Relaxed crystal structures

NaFe3O5 (C2/m), relaxed in r2SCAN:
{"group": "C2/m", "cell": {"a": 25.486, "b": 3.027, "c": 6.035, "beta": 123.04}, "sites": [["Na", "4i", 0.8033, 0, 0.5126], ["Fe", "4i", 0.4095, 0, 0.0295], ["Fe", "4i", 0.8033, 0, 0.0219], ["Fe", "4i", 0.0513, 0, 0.3749], ["O", "4i", 0.4991, 0, 0.2591], ["O", "4i", 0.9013, 0, 0.2545], ["O", "4i", 0.2912, 0, 0.2097], ["O", "4i", 0.6854, 0, 0.1754], ["O", "4i", 0.0905, 0, 0.1906]]}

CaFe3O5 (C2/m), relaxed in r2SCAN:
{"group": "C2/m", "cell": {"a": 25.982, "b": 3.099, "c": 6.119, "beta": 123.98}, "sites": [["Ca", "4i", 0.8077, 0, 0.508], ["Fe", "4i", 0.4139, 0, 0.0449], ["Fe", "4i", 0.805, 0, 0.0164], ["Fe", "4i", 0.0515, 0, 0.3789], ["O", "4i", 0.5013, 0, 0.2689], ["O", "4i", 0.8983, 0, 0.2464], ["O", "4i", 0.292, 0, 0.2105], ["O", "4i", 0.6921, 0, 0.2124], ["O", "4i", 0.09, 0, 0.195]]}

Na2Fe3O8 (C2/m), relaxed in r2SCAN:
{"group": "C2/m", "cell": {"a": 11.182, "b": 5.693, "c": 4.79, "beta": 108.69}, "sites": [["Na", "4i", 0.7282, 0, 0.6634], ["Fe", "2c", 0, 0, 0.5], ["Fe", "4g", 0, 0.2617, 0], ["O", "8j", 0.0926, 0.2238, 0.3866], ["O", "4i", 0.0931, 0, 0.8976], ["O", "4i", 0.5993, 0, 0.9599]]}

Na3Fe4O8 (C2/m), relaxed in r2SCAN:
{"group": "C2/m", "cell": {"a": 10.459, "b": 5.901, "c": 6.39, "beta": 122.41}, "sites": [["Fe", "2a", 0, 0, 0], ["Fe", "2b", 0, 0.5, 0], ["Fe", "4e", 0.25, 0.25, 0], ["Na", "2c", 0, 0, 0.5], ["Na", "4f", 0.25, 0.25, 0.5], ["O", "4i", 0.2353, 0, 0.1975], ["O", "4i", 0.7306, 0, 0.1993], ["O", "8j", 0.9865, 0.2312, 0.1887]]}

Fe3V2O8 (R-3m), relaxed in r2SCAN:
{"group": "R-3m", "cell": {"a": 5.856, "c": 14.355}, "sites": [["Fe", "9e", 0.5, 0, 0], ["V", "6c", 0, 0, 0.1219], ["O", "6c", 0, 0, 0.2465], ["O", "18h", 0.1587, 0.8413, 0.0789]]}

Fe3V2O8 (C2/m), relaxed in r2SCAN:
{"group": "C2/m", "cell": {"a": 10.133, "b": 5.864, "c": 5.063, "beta": 110.05}, "sites": [["Fe", "2c", 0, 0, 0.5], ["Fe", "4g", 0, 0.2696, 0], ["V", "4i", 0.6892, 0, 0.6451], ["O", "8j", 0.1184, 0.2616, 0.7478], ["O", "4i", 0.1227, 0, 0.2412], ["O", "4i", 0.6273, 0, 0.2834]]}

Fe2VO5 (P-1), relaxed in r2SCAN:
{"group": "P-1", "cell": {"a": 5.087, "b": 7.802, "c": 5.991, "alpha": 66.43, "beta": 107.67, "gamma": 72.13}, "sites": [["Fe", "2i", 0.412, 0.2055, -0.0136], ["Fe", "2i", 0.8216, 0.3881, 0.0055], ["V", "2i", 0.195, 0.8422, 0.3744], ["O", "2i", 0.1971, 0.0791, 0.2532], ["O", "2i", 0.8015, 0.908, 0.2345], ["O", "2i", 0.3732, 0.7095, 0.2472], ["O", "2i", 0.6138, 0.3061, 0.2536], ["O", "2i", 0.9446, 0.5366, 0.1794]]}

Fe3Ti2O8 (C2/m), relaxed in r2SCAN:
{"group": "C2/m", "cell": {"a": 10.294, "b": 5.861, "c": 5.108, "beta": 110.73}, "sites": [["Fe", "2c", 0, 0, 0.5], ["Fe", "4g", 0, 0.2768, 0], ["Ti", "4i", 0.6911, 0, 0.6542], ["O", "8j", 0.1135, 0.2483, 0.7532], ["O", "4i", 0.1143, 0, 0.2469], ["O", "4i", 0.6264, 0, 0.2783]]}
